Relaxed structures: Fd-3m Si(111) on Fm-3m Mg2Ge(111)

4 cells of Si(111) on 3 of Mg2Ge(111), with [1-10] along [1-21]; the film is strained by +1.1% and +1.1% in the plane and −0.4% along its normal. The learned potential PET-MAD placed the film on the substrate, for up to three pairs of terminations. DFT then relaxed up to 6 Å on each side of the interface, with the rest of the substrate held and the rest of the film rigid, and the same atoms of each slab alone.

The strained slab of Fd-3m Si(111) alone (H4Si64), relaxed in r2SCAN+rVV10:
68
Lattice="0 7.7679 0 -6.7272 -3.884 0 0 0 38.4" pbc="T T F"
Si -5.623 -1.95 7.252
Si -2.26 -0.009 7.254
Si -5.624 1.933 7.254
Si -2.26 3.875 7.254
Si -4.502 -0.008 7.839
Si -1.138 1.934 7.837
Si -4.502 3.876 7.838
Si -1.138 5.818 7.839
Si -4.5 -0.005 10.22
Si -1.137 1.936 10.217
Si -4.5 3.878 10.218
Si -1.137 5.82 10.219
Si -3.38 -1.949 10.975
Si -0.016 -0.005 10.974
Si -3.378 1.937 10.975
Si -0.016 3.877 10.975
Si -3.383 -1.952 13.339
Si -0.019 -0.009 13.339
Si -3.383 1.933 13.339
Si -0.019 3.875 13.339
Si -5.624 -1.952 14.107
Si -2.261 -0.01 14.107
Si -5.624 1.932 14.107
Si -2.261 3.874 14.107
Si -5.625 -1.952 16.461
Si -2.262 -0.009 16.461
Si -5.625 1.932 16.461
Si -2.262 3.875 16.461
Si -4.503 -0.01 17.229
Si -1.14 1.932 17.229
Si -4.503 3.874 17.229
Si -1.14 5.816 17.229
Si -4.504 -0.009 19.584
Si -1.14 1.933 19.584
Si -4.504 3.875 19.584
Si -1.14 5.816 19.584
Si -3.382 -1.952 20.351
Si -0.018 -0.01 20.351
Si -3.382 1.932 20.351
Si -0.018 3.874 20.351
Si -3.383 -1.952 22.706
Si -0.019 -0.009 22.706
Si -3.383 1.933 22.706
Si -0.019 3.875 22.706
Si -5.624 -1.952 23.474
Si -2.261 -0.01 23.474
Si -5.624 1.932 23.474
Si -2.261 3.874 23.474
Si -5.629 -1.951 25.824
Si -2.265 -0.009 25.824
Si -5.629 1.933 25.824
Si -2.265 3.875 25.824
Si -4.507 -0.01 26.589
Si -1.144 1.932 26.589
Si -4.507 3.874 26.589
Si -1.144 5.816 26.589
Si -4.513 -0.008 28.94
Si -1.149 1.934 28.94
Si -4.513 3.876 28.94
Si -1.149 5.818 28.94
Si -3.391 -1.949 29.678
Si -0.027 -0.007 29.678
Si -3.391 1.935 29.678
Si -0.027 3.877 29.678
H -3.391 -1.947 31.173
H -0.028 -0.005 31.173
H -3.391 1.937 31.173
H -0.028 3.879 31.173
